Relaxed structures: Pbcn W2C(101) on Pbam PbZrO3(011)

2 cells of W2C(101) on 1 of PbZrO3(011), with [010] along [100]; the film is strained by +2.5% and −3.0% in the plane and +0.7% along its normal. The learned potential PET-MAD placed the film on the substrate, for up to three pairs of terminations. DFT then relaxed up to 6 Å on each side of the interface, with the rest of the substrate held and the rest of the film rigid, and the same atoms of each slab alone.

The interface (28 C, 72 O, 24 Pb, 56 W and 24 Zr atoms), relaxed in r2SCAN+rVV10:
204
Lattice="5.8805 0 0 0 14.369 0 0 0 48" pbc="T T F"
O 1.962 10.779 7.322
O 0.887 3.33 7.633
Pb 0.787 1.227 8.066
Pb 1.995 8.685 8.061
O 4.571 1.221 8.739
Zr 1.446 4.715 8.886
O 3.116 5.752 8.938
Zr 1.52 11.809 8.887
O 4.006 8.548 8.974
O 5.697 12.729 9.316
O 0.09 5.978 9.471
O 2.853 13.033 9.635
O 1.382 10.15 10.019
Pb 4.3 3.116 10.248
Zr 4.314 6.905 10.162
Zr 4.43 14.151 10.182
O 1.877 3.508 10.427
Pb 4.558 10.308 10.432
O 0.413 0.813 10.83
O 3.366 1.279 11.268
O 2.672 7.774 11.367
O 5.533 8.262 11.388
O 4.085 5.456 11.788
Zr 1.476 2.117 11.948
Zr 1.469 9.303 11.983
Pb 1.73 5.789 12.096
Pb 1.137 13.052 12.05
O 4.64 13.194 12.142
O 3.015 10.55 12.602
O 0.057 10.751 12.58
O 5.811 3.183 12.821
O 2.872 3.146 13.224
O 1.622 0.632 13.426
Zr 4.46 4.531 13.643
Pb 4.649 8.094 13.619
Zr 4.36 11.719 13.638
Pb 4.129 0.967 13.659
O 1.176 8.431 13.852
O 2.759 5.789 14.193
O 5.699 6.011 14.347
O 0.182 12.675 14.624
O 3.122 12.897 14.778
O 4.705 10.255 15.119
Pb 1.752 3.35 15.312
Zr 1.52 6.967 15.333
Zr 1.42 14.155 15.328
Pb 1.231 10.592 15.352
O 4.259 3.685 15.545
O 2.94 1.213 15.847
O 0 1.095 16.017
O 2.94 8.07 16.319
O 0 7.952 16.489
O 1.319 5.481 16.792
Zr 4.46 2.199 17.003
Pb 4.692 5.816 17.024
Zr 4.36 9.38 17.008
Pb 4.172 12.943 16.984
O 1.764 13.28 17.218
O 0.182 10.638 17.558
O 3.122 10.86 17.712
O 2.759 3.154 17.989
O 5.699 3.377 18.143
O 4.116 0.735 18.484
Pb 1.709 1.071 18.718
Zr 1.52 4.634 18.694
Pb 1.189 8.198 18.678
Zr 1.42 11.816 18.698
O 4.562 8.533 18.91
O 0 6.062 19.213
O 2.94 5.944 19.383
O 0 12.919 19.684
O 2.94 12.801 19.854
O 1.622 10.33 20.157
Pb 4.649 3.423 20.349
Zr 4.36 7.048 20.369
Pb 4.129 10.665 20.389
Zr 4.46 14.229 20.373
O 1.176 3.759 20.583
O 2.759 1.118 20.924
O 5.699 1.34 21.078
O 0.182 8.003 21.355
O 3.122 8.225 21.509
O 4.705 5.584 21.849
Pb 1.752 13.047 22.043
Zr 1.52 2.295 22.064
Pb 1.231 5.92 22.083
Zr 1.42 9.483 22.059
O 4.277 13.39 22.251
O 2.984 10.873 22.534
O 0.057 10.803 22.892
O 2.924 3.433 23.055
O 0.005 3.297 23.187
O 1.334 0.895 23.603
Pb 4.715 1.008 23.697
Pb 4.144 8.202 23.67
Zr 4.379 4.711 23.754
Zr 4.415 11.953 23.764
O 1.763 8.569 23.939
O 0.253 5.881 24.299
O 3.103 6.173 24.395
O 2.59 12.849 24.392
O 5.633 13.227 24.729
Pb 1.22 3.576 25.259
O 3.988 10.576 25.322
Pb 1.535 10.896 25.251
Zr 1.477 7.139 25.473
Zr 1.446 14.282 25.467
O 4.614 3.742 25.631
O 3.093 0.968 26.173
O 0.134 1.392 26.173
O 5.743 8.153 26.214
O 2.953 8.106 26.616
Zr 4.345 2.27 26.927
O 1.363 5.615 26.939
Zr 4.433 9.454 26.897
O 1.562 12.756 26.883
Pb 4.332 6.209 27.666
O 0.098 10.579 27.739
O 2.771 3.484 27.839
Pb 4.053 13.003 28.011
W 1.321 11.98 28.637
W 1.597 4.915 28.701
C 1.334 1.312 29.694
W 2.841 2.728 29.712
C 1.369 8.509 29.694
W 5.693 9.93 29.744
W 2.746 10.05 29.713
C 5.769 4.92 29.792
W 5.738 2.776 29.855
C 5.707 12.057 30.006
W 2.667 6.965 30.289
W 5.831 7.018 30.287
W 5.869 14.163 30.308
W 2.67 14.198 30.366
W 1.415 4.747 31.419
W 4.38 4.689 31.384
W 1.418 11.954 31.445
W 4.374 11.869 31.528
C 2.849 3.23 31.722
C 4.283 6.825 31.655
C 2.821 10.415 31.708
C 4.296 14.021 31.678
W 4.337 1.768 31.935
W 4.314 8.95 31.949
W 1.376 1.75 32.017
W 1.354 8.911 31.992
W 2.807 6.683 33.114
W 2.812 13.866 33.14
W 5.734 6.663 33.194
W 5.746 13.853 33.2
C 5.733 8.788 33.446
C 5.743 1.61 33.459
C 1.353 5.2 33.466
C 1.357 12.385 33.49
W 5.724 3.741 33.707
W 5.738 10.92 33.713
W 2.792 3.697 33.775
W 2.783 10.861 33.788
W 1.367 1.478 34.91
W 1.367 8.663 34.91
W 4.308 1.41 34.964
W 4.308 8.594 34.964
C 4.305 3.555 35.216
C 2.791 7.151 35.215
C 4.305 10.74 35.216
C 2.791 14.335 35.215
W 1.369 5.638 35.527
W 4.305 5.704 35.469
W 1.369 12.822 35.527
W 4.305 12.889 35.469
W 2.796 3.437 36.648
W 2.796 10.622 36.648
W 5.731 3.402 36.724
W 5.731 10.586 36.724
C 1.354 1.949 36.982
C 5.743 5.519 37.001
C 1.354 9.133 36.982
C 5.743 12.703 37.001
W 5.771 0.449 37.211
W 5.771 7.634 37.211
W 2.817 0.46 37.267
W 2.817 7.645 37.267
W 1.363 5.298 38.513
W 4.281 5.29 38.535
W 1.363 12.483 38.513
W 4.281 12.475 38.535
C 4.303 0.284 38.697
C 4.303 7.468 38.697
W 4.294 2.442 38.883
C 2.813 3.854 38.854
W 4.294 9.626 38.883
C 2.813 11.039 38.854
W 1.386 2.355 39.032
W 1.386 9.539 39.032
W 2.62 0.023 39.935
W 2.62 7.208 39.935
W 5.724 0.332 40.14
W 5.724 7.517 40.14
C 5.658 2.349 40.51
W 5.781 4.427 40.454
C 5.658 9.534 40.51
W 5.781 11.612 40.454
C 1.193 5.966 40.672
C 1.193 13.15 40.672

The slab of Pbam PbZrO3(011) alone (72 O, 24 Pb and 24 Zr atoms), relaxed in r2SCAN+rVV10:
120
Lattice="5.8805 0 0 0 14.369 0 0 0 34.56" pbc="T T F"
O 1.962 10.779 6.75
O 0.887 3.33 7.061
Pb 0.787 1.227 7.494
Pb 1.995 8.685 7.489
O 4.571 1.221 8.167
Zr 1.446 4.715 8.314
Zr 1.52 11.809 8.315
O 3.116 5.752 8.366
O 4.006 8.548 8.402
O 5.697 12.729 8.743
O 0.09 5.978 8.899
O 2.853 13.033 9.063
O 1.382 10.15 9.447
Zr 4.314 6.905 9.59
Zr 4.43 14.151 9.61
Pb 4.3 3.116 9.675
O 1.877 3.508 9.855
Pb 4.558 10.308 9.86
O 0.413 0.813 10.258
O 3.366 1.279 10.696
O 2.672 7.774 10.795
O 5.533 8.262 10.816
O 4.085 5.456 11.216
Zr 1.476 2.117 11.376
Zr 1.469 9.303 11.411
Pb 1.73 5.789 11.524
Pb 1.137 13.052 11.478
O 4.64 13.194 11.57
O 3.015 10.55 12.031
O 0.057 10.751 12.008
O 5.811 3.183 12.249
O 2.872 3.146 12.652
O 1.622 0.632 12.854
Pb 4.649 8.094 13.047
Pb 4.129 0.967 13.087
Zr 4.46 4.531 13.071
Zr 4.36 11.719 13.066
O 1.176 8.431 13.28
O 2.759 5.789 13.621
O 5.699 6.011 13.775
O 0.182 12.675 14.052
O 3.122 12.897 14.206
O 4.705 10.255 14.547
Pb 1.752 3.35 14.74
Zr 1.52 6.967 14.761
Pb 1.231 10.592 14.78
Zr 1.42 14.155 14.756
O 4.259 3.685 14.973
O 2.94 1.213 15.275
O 0 1.095 15.445
O 2.94 8.07 15.747
O 0 7.952 15.917
O 1.319 5.481 16.22
Zr 4.46 2.199 16.431
Zr 4.36 9.38 16.436
Pb 4.172 12.943 16.412
Pb 4.692 5.816 16.452
O 1.764 13.28 16.646
O 0.182 10.638 16.986
O 3.122 10.86 17.141
O 2.759 3.154 17.417
O 5.699 3.377 17.572
O 4.116 0.735 17.912
Pb 1.709 1.071 18.146
Zr 1.52 4.634 18.122
Pb 1.189 8.198 18.106
Zr 1.42 11.816 18.127
O 4.562 8.533 18.338
O 0 6.062 18.641
O 2.94 5.944 18.811
O 0 12.919 19.112
O 2.94 12.801 19.282
O 1.622 10.33 19.585
Pb 4.649 3.423 19.777
Zr 4.36 7.048 19.797
Pb 4.129 10.665 19.817
Zr 4.46 14.229 19.802
O 1.176 3.759 20.011
O 2.759 1.118 20.352
O 5.699 1.34 20.506
O 0.182 8.003 20.783
O 3.122 8.225 20.937
O 4.705 5.584 21.277
Zr 1.52 2.295 21.492
Pb 1.231 5.92 21.511
Zr 1.42 9.483 21.487
Pb 1.752 13.047 21.471
O 4.303 13.407 21.707
O 3.012 10.876 21.916
O 0.086 10.852 22.314
O 5.812 3.257 22.557
O 2.849 3.474 22.553
O 1.223 0.815 22.992
Pb 4.149 8.245 23.038
Pb 4.739 0.993 23.072
Zr 4.411 4.726 23.148
Zr 4.407 11.91 23.182
O 1.792 8.562 23.345
O 0.349 5.759 23.741
O 3.212 6.248 23.773
O 2.527 12.761 23.853
O 5.467 13.171 24.362
Pb 1.327 3.717 24.688
O 3.994 10.498 24.687
Pb 1.565 10.923 24.87
Zr 1.468 14.255 24.949
Zr 1.56 7.122 24.967
O 4.508 3.876 25.118
O 3.032 1.032 25.47
O 5.758 8.024 25.632
O 0.187 1.289 25.824
O 1.886 5.483 26.153
O 2.739 8.298 26.186
Zr 4.43 9.307 26.237
Zr 4.369 2.223 26.256
O 1.349 12.819 26.39
Pb 3.91 5.352 27.041
Pb 5.096 12.837 26.983
O 5.028 10.725 27.422
O 3.908 3.263 27.801

The strained slab of Pbcn W2C(101) alone (28 C and 56 W atoms), relaxed in r2SCAN+rVV10:
84
Lattice="5.8805 0 0 0 14.369 0 0 0 25.6" pbc="T T F"
W 1.762 5 6.923
W 1.762 12.185 6.923
C 1.315 1.341 7.606
C 1.315 8.525 7.606
W 2.8 2.779 7.715
C 5.772 4.97 7.702
W 2.8 9.963 7.715
C 5.772 12.154 7.702
W 5.701 2.802 7.84
W 5.701 9.986 7.84
W 2.645 7.045 8.347
W 5.854 7.037 8.29
W 2.645 14.23 8.347
W 5.854 14.221 8.29
W 4.367 4.722 9.319
W 4.366 11.907 9.318
W 1.388 4.747 9.383
W 1.388 11.931 9.383
C 2.848 3.244 9.703
C 4.296 6.844 9.652
C 2.848 10.428 9.703
C 4.296 14.028 9.652
W 4.355 1.808 9.898
W 4.355 8.992 9.898
W 1.378 1.757 9.982
W 1.379 8.942 9.982
W 2.814 6.703 11.104
W 2.814 13.887 11.104
W 5.739 6.693 11.174
W 5.739 13.878 11.174
C 5.748 1.632 11.427
C 5.748 8.817 11.427
C 1.355 5.236 11.457
C 1.355 12.421 11.457
W 5.732 3.766 11.69
W 5.732 10.951 11.69
W 2.802 3.738 11.756
W 2.802 10.922 11.756
W 4.313 1.427 12.937
W 1.373 1.495 12.884
W 4.313 8.611 12.937
W 1.373 8.68 12.884
C 4.31 3.572 13.19
C 2.796 7.167 13.189
C 4.31 10.757 13.19
C 2.796 14.352 13.189
W 4.31 5.721 13.443
W 4.31 12.906 13.443
W 1.374 5.654 13.501
W 1.374 12.839 13.501
W 2.801 3.454 14.622
W 2.801 10.639 14.622
W 5.736 3.418 14.698
W 5.736 10.603 14.698
C 1.359 1.966 14.956
C 5.748 5.535 14.975
C 1.359 9.15 14.956
C 5.748 12.72 14.975
W 2.822 0.477 15.241
W 5.776 0.466 15.185
W 2.822 7.661 15.241
W 5.776 7.65 15.185
W 1.368 5.315 16.487
W 4.286 5.307 16.509
W 1.368 12.5 16.487
W 4.286 12.491 16.509
C 4.309 0.3 16.671
C 4.309 7.485 16.671
C 2.818 3.871 16.828
C 2.818 11.055 16.828
W 4.299 2.458 16.857
W 4.299 9.643 16.857
W 1.391 2.372 17.006
W 1.391 9.556 17.006
W 2.625 0.04 17.909
W 2.625 7.225 17.909
W 5.729 0.349 18.114
W 5.729 7.534 18.114
W 5.786 4.444 18.428
W 5.786 11.628 18.428
C 5.663 2.366 18.484
C 5.663 9.55 18.484
C 1.198 5.982 18.646
C 1.198 13.167 18.646

The interface (28 C, 72 O, 24 Pb, 56 W and 24 Zr atoms), relaxed in r2SCAN+rVV10:
204
Lattice="5.8805 0 0 0 14.369 0 0 0 46.08" pbc="T T F"
O 1.962 10.779 6.661
O 0.887 3.33 6.972
Pb 0.787 1.227 7.405
Pb 1.995 8.685 7.4
O 4.571 1.221 8.078
Zr 1.446 4.715 8.225
Zr 1.52 11.809 8.226
O 3.116 5.752 8.277
O 4.006 8.548 8.313
O 5.697 12.729 8.655
O 0.09 5.978 8.81
O 2.853 13.033 8.974
O 1.382 10.15 9.358
Zr 4.314 6.905 9.501
Zr 4.43 14.151 9.521
Pb 4.3 3.116 9.586
O 1.877 3.508 9.766
Pb 4.558 10.308 9.771
O 0.413 0.813 10.169
O 3.366 1.279 10.607
O 2.672 7.774 10.706
O 5.533 8.262 10.727
O 4.085 5.456 11.127
Zr 1.476 2.117 11.287
Zr 1.469 9.303 11.322
Pb 1.73 5.789 11.435
Pb 1.137 13.052 11.389
O 4.64 13.194 11.481
O 3.015 10.55 11.941
O 0.057 10.751 11.919
O 5.811 3.183 12.16
O 2.872 3.146 12.563
O 1.622 0.632 12.765
Pb 4.129 0.967 12.998
Zr 4.46 4.531 12.982
Pb 4.649 8.094 12.958
Zr 4.36 11.719 12.977
O 1.176 8.431 13.191
O 2.759 5.789 13.532
O 5.699 6.011 13.686
O 0.182 12.675 13.963
O 3.122 12.897 14.117
O 4.705 10.255 14.458
Pb 1.752 3.35 14.651
Zr 1.52 6.967 14.672
Pb 1.231 10.592 14.691
Zr 1.42 14.155 14.667
O 4.259 3.685 14.884
O 2.94 1.213 15.186
O 0 1.095 15.356
O 2.94 8.07 15.658
O 0 7.952 15.828
O 1.319 5.481 16.131
Zr 4.46 2.199 16.342
Zr 4.36 9.38 16.347
Pb 4.172 12.943 16.323
Pb 4.692 5.816 16.363
O 1.764 13.28 16.557
O 0.182 10.638 16.897
O 3.122 10.86 17.052
O 2.759 3.154 17.328
O 5.699 3.377 17.482
O 4.116 0.735 17.823
Zr 1.52 4.634 18.033
Pb 1.189 8.198 18.017
Zr 1.42 11.816 18.038
Pb 1.709 1.071 18.057
O 4.562 8.533 18.249
O 0 6.062 18.552
O 2.94 5.944 18.722
O 0 12.919 19.023
O 2.94 12.801 19.193
O 1.622 10.33 19.496
Pb 4.649 3.423 19.689
Zr 4.36 7.048 19.708
Pb 4.129 10.665 19.728
Zr 4.46 14.229 19.712
O 1.176 3.759 19.922
O 2.759 1.118 20.263
O 5.699 1.34 20.417
O 0.182 8.003 20.694
O 3.122 8.225 20.848
O 4.705 5.584 21.188
Zr 1.52 2.295 21.403
Pb 1.231 5.92 21.422
Zr 1.42 9.483 21.398
Pb 1.752 13.047 21.382
O 4.294 13.357 21.626
O 2.978 10.886 21.93
O 0.039 10.793 22.137
O 2.99 3.362 22.377
O 0.006 3.319 22.474
O 1.344 0.752 22.827
Pb 4.605 1.219 22.935
Pb 4.134 8.221 22.961
Zr 4.39 4.738 23.068
Zr 4.458 11.91 23.145
O 1.737 8.615 23.316
O 0.12 6.065 23.574
O 3.067 6.193 23.686
O 2.803 12.841 24.112
O 0.024 12.856 24.27
O 4.231 10.292 24.526
Pb 1.529 10.842 24.667
Zr 1.449 14.334 24.725
Pb 1.306 3.584 24.774
Zr 1.39 7.078 24.827
O 3.015 1.302 25.002
O 4.666 3.822 24.955
O 5.869 1.36 25.169
O 1.613 5.524 25.934
Zr 4.307 2.193 26.133
O 2.792 8.123 26.244
O 5.815 7.762 26.265
Zr 4.542 9.35 26.301
Pb 3.864 5.61 26.584
O 0.23 10.642 26.735
Pb 3.945 12.422 26.947
O 1.603 0.051 26.992
O 2.838 3.469 27.042
W 0.235 0.234 28.444
W 3.078 0.305 28.403
C 4.599 1.715 28.412
W 0.063 7.355 28.395
W 2.731 7.899 28.36
C 0.043 5.305 28.476
C 4.608 8.976 28.512
C 0.208 12.601 28.62
W 0.207 10.561 28.734
W 3.047 3.162 28.925
W 5.794 3.372 29.038
W 3.204 10.455 29.116
W 4.363 5.528 29.989
W 1.478 5.615 30.037
W 4.462 12.73 30.018
C 1.53 3.494 30.334
C 2.989 7.081 30.294
W 1.48 12.761 30.252
C 1.502 10.646 30.351
C 3.022 14.239 30.363
W 1.522 1.343 30.556
W 1.488 8.544 30.617
W 4.506 8.512 30.598
W 4.453 1.396 30.655
W 0.059 3.641 31.845
W 2.997 3.632 31.797
W 3.044 10.801 31.792
W 0.086 10.837 31.896
C 0.092 1.524 32.088
C 4.441 5.122 32.056
C 0.067 8.696 32.121
C 4.478 12.305 32.095
W 0.082 6.555 32.347
W 3.021 6.654 32.384
W 0.078 13.766 32.373
W 3.034 13.808 32.436
W 4.449 1.653 33.55
W 4.449 8.838 33.55
W 1.509 1.721 33.604
W 1.509 8.906 33.604
C 3.026 3.165 33.855
C 1.511 6.761 33.856
C 3.026 10.35 33.855
C 1.511 13.945 33.856
W 1.511 4.612 34.109
W 1.511 11.796 34.109
W 4.448 4.678 34.168
W 4.448 11.863 34.168
W 3.01 6.881 35.309
W 3.01 14.065 35.309
W 0.075 6.939 35.368
W 0.075 14.124 35.368
C 0.075 4.796 35.588
C 0.075 11.98 35.588
C 4.454 1.182 35.657
C 4.454 8.367 35.657
W 0.057 2.661 35.868
W 3.018 2.688 35.915
W 0.057 9.846 35.868
W 3.018 9.872 35.915
W 4.494 4.928 37.08
W 1.497 4.974 37.12
W 4.494 12.112 37.08
W 1.497 12.159 37.12
C 1.506 2.841 37.366
C 3.027 6.431 37.359
C 1.506 10.026 37.366
C 3.027 13.616 37.359
W 1.525 0.729 37.599
W 1.525 7.913 37.599
W 4.427 0.794 37.763
W 4.427 7.978 37.763
W 3.148 3.149 38.631
W 3.148 10.334 38.631
W 5.875 2.898 38.78
W 5.875 10.082 38.78
C 0.124 0.882 39.205
W 0.155 6.022 39.184
C 0.124 8.066 39.205
W 0.155 13.207 39.184
W 2.976 5.776 39.256
W 2.976 12.961 39.256
C 4.616 4.474 39.41
C 4.616 11.659 39.41

The strained slab of Pbcn W2C(101) alone (28 C and 56 W atoms), relaxed in r2SCAN+rVV10:
84
Lattice="5.8805 0 0 0 14.369 0 0 0 25.6" pbc="T T F"
C 4.633 1.793 7.177
C 4.633 8.977 7.177
W 3.006 0.509 7.424
C 0.173 5.34 7.442
W 3.006 7.694 7.424
C 0.173 12.524 7.442
W 0.139 0.216 7.524
W 0.139 7.4 7.524
W 0.034 3.347 7.863
W 0.034 10.531 7.863
W 3.217 3.142 8.075
W 3.217 10.327 8.075
W 4.435 5.481 8.9
W 4.435 12.665 8.9
W 1.544 5.509 9.065
W 1.544 12.694 9.065
C 1.53 3.402 9.287
C 3.035 7.01 9.308
C 1.53 10.586 9.287
C 3.035 14.195 9.308
W 1.511 1.28 9.528
W 1.511 8.464 9.528
W 4.506 1.332 9.564
W 4.506 8.517 9.564
W 3.048 3.583 10.739
W 3.048 10.767 10.739
W 0.1 3.563 10.801
W 0.1 10.747 10.801
C 4.505 5.056 10.989
C 4.505 12.24 10.989
C 0.106 1.433 11.054
C 0.106 8.617 11.054
W 0.121 6.483 11.311
W 0.121 13.668 11.311
W 3.061 6.553 11.36
W 3.061 13.737 11.36
W 4.482 1.592 12.493
W 1.541 1.66 12.547
W 1.541 8.845 12.547
W 4.482 8.777 12.493
C 3.059 3.104 12.798
C 1.544 6.699 12.799
C 3.059 10.289 12.798
C 1.544 13.884 12.799
W 1.544 4.551 13.052
W 4.481 4.617 13.11
W 1.544 11.735 13.052
W 4.481 11.802 13.11
W 3.043 6.82 14.252
W 0.108 6.878 14.311
W 3.043 14.004 14.252
W 0.108 14.063 14.311
C 0.108 4.735 14.531
C 0.108 11.919 14.531
C 4.487 1.121 14.6
C 4.487 8.306 14.6
W 0.089 2.6 14.811
W 0.089 9.785 14.811
W 3.05 2.627 14.858
W 3.05 9.811 14.858
W 4.527 4.867 16.022
W 4.527 12.051 16.022
W 1.53 4.913 16.063
W 1.53 12.098 16.063
C 1.539 2.78 16.309
C 3.06 6.37 16.302
C 1.539 9.965 16.309
C 3.06 13.555 16.302
W 1.558 0.668 16.542
W 1.558 7.852 16.542
W 4.46 0.733 16.706
W 4.46 7.917 16.706
W 3.181 3.088 17.574
W 3.181 10.272 17.574
W 0.028 2.837 17.723
W 0.028 10.021 17.723
C 0.157 0.821 18.148
W 0.188 5.961 18.127
C 0.157 8.005 18.148
W 0.188 13.146 18.127
W 3.009 5.715 18.199
W 3.009 12.899 18.199
C 4.649 4.413 18.353
C 4.649 11.598 18.353

The interface (28 C, 72 O, 24 Pb, 56 W and 24 Zr atoms), relaxed in r2SCAN+rVV10:
204
Lattice="5.8805 0 0 0 14.369 0 0 0 48" pbc="T T F"
O 1.962 10.779 7.283
O 0.887 3.33 7.594
Pb 0.787 1.227 8.026
Pb 1.995 8.685 8.021
O 4.571 1.221 8.699
Zr 1.446 4.715 8.847
Zr 1.52 11.809 8.848
O 3.116 5.752 8.899
O 4.006 8.548 8.935
O 5.697 12.729 9.276
O 0.09 5.978 9.432
O 2.853 13.033 9.596
O 1.382 10.15 9.98
Zr 4.314 6.905 10.123
Zr 4.43 14.151 10.143
Pb 4.3 3.116 10.208
O 1.877 3.508 10.388
Pb 4.558 10.308 10.393
O 0.413 0.813 10.79
O 3.366 1.279 11.229
O 2.672 7.774 11.328
O 5.533 8.262 11.349
O 4.085 5.456 11.749
Zr 1.476 2.117 11.909
Zr 1.469 9.303 11.943
Pb 1.137 13.052 12.011
Pb 1.73 5.789 12.057
O 4.64 13.194 12.102
O 0.057 10.751 12.541
O 3.015 10.55 12.563
O 5.811 3.183 12.782
O 2.872 3.146 13.185
O 1.622 0.632 13.387
Pb 4.129 0.967 13.619
Zr 4.46 4.531 13.603
Pb 4.649 8.094 13.579
Zr 4.36 11.719 13.599
O 1.176 8.431 13.813
O 2.759 5.789 14.154
O 5.699 6.011 14.308
O 0.182 12.675 14.585
O 3.122 12.897 14.739
O 4.705 10.255 15.079
Pb 1.752 3.35 15.273
Zr 1.52 6.967 15.294
Pb 1.231 10.592 15.313
Zr 1.42 14.155 15.289
O 4.259 3.685 15.505
O 2.94 1.213 15.808
O 0 1.095 15.978
O 2.94 8.07 16.28
O 0 7.952 16.45
O 1.319 5.481 16.752
Pb 4.172 12.943 16.945
Zr 4.46 2.199 16.964
Pb 4.692 5.816 16.985
Zr 4.36 9.38 16.969
O 1.764 13.28 17.178
O 0.182 10.638 17.519
O 3.122 10.86 17.673
O 2.759 3.154 17.95
O 5.699 3.377 18.104
O 4.116 0.735 18.445
Pb 1.189 8.198 18.638
Pb 1.709 1.071 18.678
Zr 1.52 4.634 18.654
Zr 1.42 11.816 18.659
O 4.562 8.533 18.871
O 0 6.062 19.174
O 2.94 5.944 19.343
O 0 12.919 19.645
O 2.94 12.801 19.815
O 1.622 10.33 20.118
Pb 4.649 3.423 20.31
Zr 4.36 7.048 20.329
Zr 4.46 14.229 20.334
Pb 4.129 10.665 20.35
O 1.176 3.759 20.544
O 2.759 1.118 20.884
O 5.699 1.34 21.039
O 0.182 8.003 21.315
O 3.122 8.225 21.469
O 4.705 5.584 21.81
Zr 1.52 2.295 22.024
Pb 1.231 5.92 22.044
Zr 1.42 9.483 22.02
Pb 1.752 13.047 22.004
O 4.23 13.354 22.214
O 3.021 10.843 22.494
O 0.074 10.777 22.936
O 2.938 3.427 23.046
O 0.057 3.324 23.24
O 1.356 0.828 23.463
Pb 4.667 0.972 23.619
Pb 4.202 8.225 23.592
Zr 4.394 4.728 23.722
Zr 4.409 11.923 23.764
O 1.794 8.663 23.911
O 0.218 5.951 24.219
O 3.098 6.208 24.34
O 2.537 12.722 24.445
O 5.571 13.28 24.688
Pb 1.274 3.474 25.264
Pb 1.599 10.664 25.324
Zr 1.497 7.116 25.4
O 4.038 10.603 25.38
Zr 1.45 14.226 25.376
O 3.134 1.044 25.718
O 4.536 3.872 25.672
O 5.727 8.224 25.917
O 0.2 1.48 25.986
O 2.713 8.377 26.477
Zr 4.336 2.229 26.75
Zr 4.411 9.269 26.82
O 1.269 5.946 27.114
O 1.292 13.204 27.154
Pb 4.477 5.637 27.848
O 2.791 2.686 27.959
O 5.532 10.311 28.22
Pb 4.325 13.415 28.241
W 1.38 6.177 28.984
C 2.743 11.731 29.088
W 1.367 13.309 29.053
C 1.245 0.957 29.278
C 2.718 4.761 29.282
C 1.289 8.187 29.261
W 1.391 3.01 29.479
W 1.319 10.238 29.546
W 4.032 3.238 29.644
W 4.136 10.399 29.704
W 2.906 8.18 30.63
W 2.845 0.909 30.681
W 5.74 0.885 30.775
W 5.805 8.026 30.817
C 5.715 3.034 30.886
C 4.283 6.635 30.865
C 4.262 13.788 30.947
C 5.767 10.191 30.994
W 5.751 5.167 31.121
W 5.729 12.37 31.184
W 2.885 5.17 31.346
W 2.809 12.34 31.271
W 1.294 2.824 32.416
W 4.278 2.855 32.394
W 4.284 10.044 32.424
W 1.338 10.018 32.476
C 2.797 1.372 32.707
C 1.274 4.95 32.689
C 2.816 8.548 32.698
C 1.289 12.147 32.698
W 1.298 7.09 32.942
W 1.284 14.276 32.944
W 4.233 7.061 33.023
W 4.22 14.237 33.046
W 2.815 4.788 34.161
W 5.76 4.775 34.224
W 2.827 11.989 34.152
W 5.765 11.961 34.233
C 4.244 3.311 34.468
C 5.759 6.9 34.469
C 4.244 10.495 34.468
C 5.759 14.085 34.469
W 5.758 1.864 34.721
W 5.758 9.049 34.721
W 2.822 1.798 34.78
W 2.822 8.982 34.78
W 4.269 6.788 35.922
W 4.269 13.973 35.922
W 1.318 6.736 35.967
W 1.318 13.92 35.967
C 1.314 1.694 36.213
C 2.821 5.275 36.2
C 1.314 8.879 36.213
C 2.821 12.46 36.2
W 1.313 3.829 36.51
W 1.313 11.014 36.51
W 4.246 3.778 36.552
W 4.246 10.962 36.552
W 5.794 1.53 37.747
W 2.801 1.565 37.678
W 2.801 8.749 37.678
W 5.794 8.714 37.747
C 4.287 0.084 37.966
C 5.736 3.667 38.023
C 4.287 7.268 37.966
C 5.736 10.851 38.023
W 2.8 5.789 38.248
W 2.8 12.974 38.248
W 5.792 5.779 38.353
W 5.792 12.964 38.353
W 4.121 3.424 39.362
W 1.426 3.5 39.385
W 4.121 10.608 39.362
W 1.426 10.685 39.385
W 1.235 0.513 39.853
W 4.261 0.557 39.936
C 1.311 5.559 39.941
W 1.235 7.698 39.853
W 4.261 7.741 39.936
C 1.311 12.743 39.941
C 2.738 1.964 39.972
C 2.738 9.148 39.972
W 3.176 5.485 40.701
W 3.176 12.669 40.701

The strained slab of Pbcn W2C(101) alone (28 C and 56 W atoms), relaxed in r2SCAN+rVV10:
84
Lattice="5.8805 0 0 0 14.369 0 0 0 25.6" pbc="T T F"
C 2.635 4.529 6.962
C 2.635 11.713 6.962
C 1.236 0.964 7.167
W 1.319 6.065 7.231
C 1.236 8.149 7.167
W 1.319 13.25 7.231
W 1.276 3.009 7.536
W 1.276 10.193 7.536
W 4.088 3.286 7.681
W 4.088 10.47 7.681
W 2.821 0.969 8.614
W 2.821 8.153 8.614
W 5.702 0.916 8.719
W 5.702 8.101 8.719
C 4.237 6.66 8.8
C 4.237 13.844 8.8
C 5.733 3.056 8.943
C 5.733 10.241 8.943
W 2.781 5.222 9.099
W 5.675 5.212 9.102
W 2.781 12.407 9.099
W 5.675 12.396 9.102
W 1.293 2.89 10.43
W 4.247 2.855 10.357
W 4.247 10.039 10.357
W 1.293 10.074 10.43
C 2.761 1.394 10.643
C 1.269 5.013 10.613
C 2.761 8.579 10.643
C 1.269 12.198 10.613
W 1.26 7.12 10.892
W 1.26 14.305 10.892
W 4.2 7.088 10.979
W 4.2 14.273 10.979
W 2.805 4.857 12.084
W 2.805 12.041 12.084
W 5.738 4.808 12.182
W 5.738 11.992 12.182
C 4.215 3.341 12.41
C 5.729 6.93 12.411
C 4.215 10.525 12.41
C 5.729 14.115 12.411
W 2.793 1.828 12.722
W 5.729 1.895 12.663
W 2.793 9.012 12.722
W 5.729 9.079 12.663
W 1.289 6.766 13.909
W 4.239 6.818 13.864
W 1.289 13.95 13.909
W 4.239 14.003 13.864
C 2.792 5.305 14.142
C 2.792 12.49 14.142
C 1.285 1.724 14.155
C 1.285 8.909 14.155
W 4.217 3.808 14.494
W 1.284 3.859 14.452
W 1.284 11.044 14.452
W 4.217 10.992 14.494
W 2.772 1.595 15.62
W 2.772 8.78 15.62
W 5.765 1.56 15.689
W 5.765 8.744 15.689
C 4.257 0.114 15.908
C 4.257 7.298 15.908
C 5.707 3.697 15.965
C 5.707 10.882 15.965
W 2.77 5.819 16.19
W 2.77 13.004 16.19
W 5.763 5.81 16.295
W 5.763 12.994 16.295
W 1.397 3.53 17.327
W 4.092 3.454 17.303
W 4.092 10.639 17.303
W 1.397 10.715 17.327
W 1.206 0.543 17.795
W 1.206 7.728 17.795
W 4.232 0.587 17.878
C 2.709 1.994 17.913
C 1.282 5.589 17.884
W 4.232 7.771 17.878
C 2.709 9.178 17.913
C 1.282 12.773 17.884
W 3.147 5.515 18.643
W 3.147 12.7 18.643
